Relaxed structures: Fm-3m La(111) on Immm Ti3B4(001)

5 cells of La(111) on 6 of Ti3B4(001), with [1-21] along [010]; the film is strained by +1.1% and −2.0% in the plane and +0.8% along its normal. The learned potential PET-MAD placed the film on the substrate, for up to three pairs of terminations. DFT then relaxed up to 6 Å on each side of the interface, with the rest of the substrate held and the rest of the film rigid, and the same atoms of each slab alone.

The interface (B48La20Ti36), relaxed in r2SCAN+rVV10:
104
Lattice="0 6.5081 0 -9.1 -3.254 0 0 0 38.4" pbc="T T F"
Ti -6.069 -1.624 7.683
Ti -6.069 1.63 7.683
Ti -3.035 1.63 7.683
Ti -0.002 1.63 7.683
Ti -3.035 4.884 7.683
Ti -0.002 4.884 7.683
B -7.585 0.001 8.341
B -4.552 0.001 8.341
B -1.519 0.001 8.341
B -7.585 3.255 8.341
B -4.552 3.255 8.341
B -1.519 3.255 8.341
B -6.069 0 9.273
B -3.036 0 9.273
B -0.002 0 9.273
B -6.069 3.254 9.273
B -3.036 3.254 9.273
B -0.002 3.255 9.273
Ti -7.585 -1.627 10.143
Ti -4.552 -1.626 10.143
Ti -7.585 1.628 10.143
Ti -4.552 1.628 10.143
Ti -1.518 1.627 10.143
Ti -1.518 4.882 10.143
B -6.068 0.001 11.041
B -3.035 0 11.041
B -0.001 0.001 11.041
B -6.068 3.254 11.041
B -3.035 3.254 11.041
B -0.001 3.255 11.041
B -7.585 0.001 11.955
B -4.551 0.001 11.955
B -1.518 0.001 11.955
B -7.585 3.255 11.955
B -4.551 3.255 11.955
B -1.518 3.255 11.955
Ti -6.067 -1.627 12.672
Ti -6.067 1.627 12.672
Ti -3.033 1.627 12.672
Ti 0 1.627 12.672
Ti -3.033 4.881 12.672
Ti 0 4.881 12.672
Ti -7.583 0 14.446
Ti -4.55 0 14.446
Ti -1.517 0 14.446
Ti -7.583 3.254 14.446
Ti -4.55 3.254 14.446
Ti -1.517 3.254 14.446
B -9.098 -1.626 15.171
B -6.067 -1.627 15.166
B -6.069 1.627 15.172
B -3.033 1.627 15.17
B -3.033 4.881 15.164
B 0 4.882 15.168
B -7.581 -1.627 16.096
B -4.551 -1.627 16.086
B -7.586 1.627 16.098
B -4.553 1.627 16.09
B -1.513 1.626 16.09
B -1.516 4.881 16.089
Ti -6.068 -0.003 16.991
Ti -3.033 -0.001 16.983
Ti -9.098 3.253 16.993
Ti -6.067 3.257 16.991
Ti -3.034 3.254 16.983
Ti 0 3.257 16.992
B -4.549 4.879 17.848
B -7.577 -1.626 17.87
B -7.591 1.628 17.873
B -4.555 1.625 17.853
B -1.509 1.628 17.855
B -1.518 4.881 17.854
B -3.033 1.625 18.739
B -3.035 4.877 18.734
B -9.091 -1.625 18.767
B -6.053 -1.628 18.756
B -6.074 1.628 18.767
B -0.015 4.882 18.764
Ti -7.587 0.004 19.501
Ti -4.54 0.015 19.469
Ti -1.526 0.021 19.474
Ti -4.543 3.233 19.471
Ti -1.528 3.236 19.477
Ti -7.575 3.255 19.504
La -4.967 -1.581 21.928
La -0.928 4.918 21.941
La -8.797 -1.613 22.009
La -6.274 1.618 22.032
La -3.006 1.567 22.126
La -6.708 3.548 25.141
La -8.457 0.248 25.181
La -4.813 0.162 25.241
La -3.038 3.556 25.161
La -1.206 0.228 25.261
La -6.635 -0.982 28.189
La -2.995 -0.982 28.189
La -8.455 2.272 28.189
La -4.815 2.272 28.189
La -1.175 2.272 28.189
La -8.46 -2.067 31.004
La -6.639 1.187 31.004
La -3 1.187 31.004
La -4.82 4.441 31.004
La -1.18 4.441 31.004

The strained slab of Fm-3m La(111) alone (La20), relaxed in r2SCAN+rVV10:
20
Lattice="0 6.5081 0 -9.1 -3.254 0 0 0 22.4" pbc="T T F"
La -4.418 -1.493 6.548
La -8.095 -1.581 6.571
La -6.155 1.639 6.606
La -2.574 1.581 6.57
La -0.717 5.021 6.598
La -7.916 0.495 9.413
La -2.491 3.739 9.351
La -6.101 3.784 9.397
La -4.25 0.52 9.486
La -0.635 0.565 9.484
La -8.623 -1.822 12.727
La -6.803 1.432 12.727
La -3.163 1.432 12.727
La -4.983 4.686 12.727
La -1.343 4.686 12.727
La -8.628 0.347 15.543
La -4.988 0.347 15.543
La -1.348 0.347 15.543
La -6.808 3.601 15.543
La -3.168 3.601 15.543
